Relaxed crystal structures

NOF (Pmn21), relaxed in rev-vdW-DF2:
{"group": "Pmn2_1", "cell": {"a": 4.785, "b": 4.092, "c": 4.489}, "sites": [["N", "2a", 0, 0.1352, 0], ["O", "2a", 0, 0.4065, 0.0312], ["F", "2a", 0, 0.0499, 0.6211]]}

(NO)(PF6) (R3), relaxed in rev-vdW-DF2:
{"group": "R3", "cell": {"a": 6.887, "c": 8.014}, "sites": [["P", "3a", 0, 0, 0], ["N", "3a", 0, 0, 0.4399], ["O", "3a", 0, 0, 0.5746], ["F", "9b", 0.0751, 0.2199, 0.1186], ["F", "9b", 0.9258, 0.7806, 0.883]]}

(NO)(BF4) (C2), relaxed in rev-vdW-DF2:
{"group": "C2", "cell": {"a": 6.447, "b": 8.453, "c": 4.691, "beta": 127.12}, "sites": [["B", "2a", 0, 0, 0], ["N", "2a", 0, 0.4803, 0], ["O", "2a", 0, 0.6089, 0], ["F", "4c", 0.1795, 0.0929, 0.2971], ["F", "4c", 0.8633, 0.8989, 0.0804]]}

NF3 (P63mc), relaxed in rev-vdW-DF2:
{"group": "P6_3mc", "cell": {"a": 5.24, "c": 5.217}, "sites": [["N", "2b", "1/3", "2/3", 0.17], ["F", "6c", 0.1952, 0.8048, 0.0497]]}

(NF3)(CF4) (R3m), relaxed in rev-vdW-DF2:
{"group": "R3m", "cell": {"a": 7.696, "c": 8.253}, "sites": [["C", "3a", 0, 0, 0], ["F", "3a", 0, 0, 0.1618], ["F", "9b", 0.9055, 0.0945, 0.9459], ["N", "3a", 0, 0, 0.5684], ["F", "9b", 0.9058, 0.0942, 0.4929]]}

NH4OF5 (Fmm2), relaxed in rev-vdW-DF2:
{"group": "Fmm2", "cell": {"a": 8.787, "b": 8.442, "c": 7.258}, "sites": [["F", "4a", 0, 0, 0], ["N", "4a", 0, 0, 0.4098], ["O", "4a", 0, 0, 0.5598], ["F", "8d", 0.2289, 0, 0.203], ["F", "8c", 0, 0.2401, 0.8101], ["H", "8d", 0.1432, 0, 0.1179], ["H", "8c", 0, 0.1463, 0.8909]]}

CNOF5 (Cm), relaxed in rev-vdW-DF2:
{"group": "Cm", "cell": {"a": 5.768, "b": 5.925, "c": 7.277, "beta": 100.67}, "sites": [["C", "2a", 0, 0, 0], ["F", "2a", 0.2186, 0, 0.1004], ["F", "2a", 0.8448, 0, 0.1159], ["F", "4b", 0.9677, 0.1839, 0.892], ["F", "2a", 0.2358, 0, 0.5373], ["N", "2a", 0.5238, 0, 0.58], ["O", "2a", 0.5932, 0, 0.4449]]}

CNOF5 (P1), relaxed in rev-vdW-DF2:
{"group": "P1", "cell": {"a": 4.142, "b": 4.17, "c": 7.123, "alpha": 89.39, "beta": 105.07, "gamma": 97.13}, "sites": [["C", "1a", 0, 0, 0], ["F", "1a", 0.2556, 0.2026, 0.1065], ["F", "1a", 0.8588, 0.812, 0.118], ["F", "1a", 0.7703, 0.1683, 0.8893], ["F", "1a", 0.1148, 0.8152, 0.8858], ["F", "1a", 0.0936, 0.3117, 0.5125], ["N", "1a", 0.4159, 0.5913, 0.5752], ["O", "1a", 0.4781, 0.7032, 0.4419]]}

CNOF5 (Pm), relaxed in rev-vdW-DF2:
{"group": "Pm", "cell": {"a": 4.763, "b": 5.557, "c": 4.575, "beta": 76.89}, "sites": [["C", "1a", 0, 0, 0], ["F", "1a", -0.0169, 0, 0.296], ["F", "1a", 0.2772, 0, 0.8528], ["F", "2c", 0.8698, 0.1961, 0.926], ["F", "1b", 0.3085, 0.5, 1.1947], ["N", "1b", 0.389, 0.5, 0.5216], ["O", "1b", 0.6306, 0.5, 0.4943]]}

CNOF5 (Cm), relaxed in rev-vdW-DF2:
{"group": "Cm", "cell": {"a": 7.735, "b": 5.232, "c": 5.853, "beta": 92.39}, "sites": [["C", "2a", 0, 0, 0], ["F", "2a", 0.1019, 0, 0.1901], ["F", "2a", 0.0979, 0, 0.8164], ["F", "4b", 0.9005, 0.2086, 0.9959], ["F", "2a", 0.4303, 0, 0.4946], ["N", "2a", 0.6309, 0, 0.5821], ["O", "2a", 0.7177, 0, 0.4314]]}
